Relaxed structures from a DFT study of Si vacancy in CoSi2 (Fm-3m)

They can include metastable forms and reference structures, such as a clean host or a free molecule. Learned potentials proposed many of the starting structures, and made any amorphous part.

A periodic cell (Co32Si63), relaxed in r2SCAN:
95
Lattice="0 10.6311 0 0 0 10.6311 10.6311 0 0" pbc="T T T"
Co 10.609 5.293 0.005
Co 2.679 7.994 0.005
Co 5.405 0.089 0.09
Co 7.883 2.567 0.09
Si 1.328 1.328 1.328
Si 3.944 1.328 1.328
Si 9.344 1.328 1.328
Si 1.329 3.988 1.328
Si 4.005 3.967 1.319
Si 6.644 4.028 1.328
Si 9.283 3.967 1.337
Si 1.328 6.644 1.328
Si 3.985 6.644 1.328
Si 6.644 6.644 1.328
Si 9.303 6.644 1.328
Si 1.328 9.3 1.328
Si 4.005 9.32 1.337
Si 6.644 9.259 1.328
Si 9.283 9.32 1.319
Co 7.883 0.089 2.567
Co 5.405 2.567 2.567
Co 0.012 2.664 2.664
Co 2.679 5.293 2.651
Co 7.98 5.328 2.664
Co 5.308 7.96 2.664
Co 10.609 7.994 2.651
Co 2.644 10.623 2.664
Si 4.043 3.929 3.929
Si 9.245 9.358 3.929
Si 1.328 1.328 3.988
Si 4.005 1.319 3.967
Si 6.644 1.328 4.028
Si 9.283 1.337 3.967
Si 1.338 3.991 3.991
Si 6.653 3.967 3.967
Si 9.306 3.99 3.99
Si 1.329 6.644 3.969
Si 3.981 6.634 3.991
Si 6.644 6.644 3.988
Si 9.307 6.653 3.991
Si 1.319 9.296 3.991
Si 3.982 9.297 3.99
Si 6.635 9.32 3.967
Co 10.609 0.005 5.293
Co 2.679 2.651 5.293
Co 7.98 2.664 5.328
Co 0.003 5.319 5.318
Co 5.321 5.293 5.293
Co 2.654 7.969 5.318
Co 7.967 7.994 5.293
Co 5.308 10.623 5.328
Si 1.328 1.328 6.644
Si 3.984 1.328 6.644
Si 6.644 1.328 6.644
Si 9.303 1.328 6.644
Si 1.328 3.969 6.644
Si 3.981 3.991 6.634
Si 6.644 3.988 6.644
Si 1.329 6.644 6.644
Si 4.003 6.644 6.644
Si 6.644 6.644 6.644
Si 9.285 6.644 6.644
Si 1.328 9.319 6.644
Si 6.644 9.3 6.644
Si 9.307 9.296 6.634
Si 9.307 3.991 6.653
Si 3.981 9.296 6.653
Co 2.679 0.005 7.994
Co 5.308 2.664 7.96
Co 10.609 2.651 7.994
Co 2.654 5.318 7.969
Co 7.967 5.293 7.994
Co 0.003 7.969 7.969
Co 5.321 7.994 7.994
Co 7.98 10.623 7.96
Si 1.328 1.328 9.3
Si 4.005 1.337 9.321
Si 6.644 1.328 9.259
Si 9.283 1.319 9.32
Si 1.319 3.991 9.296
Si 3.982 3.99 9.297
Si 6.635 3.967 9.321
Si 1.328 6.644 9.319
Si 6.644 6.644 9.3
Si 9.307 6.634 9.296
Si 3.981 6.653 9.296
Si 1.338 9.296 9.296
Si 6.653 9.32 9.32
Si 9.306 9.297 9.298
Si 9.245 3.929 9.358
Si 4.043 9.358 9.358
Co 2.644 2.664 10.623
Co 5.308 5.328 10.623
Co 7.98 7.96 10.623
Co 0.012 10.623 10.623
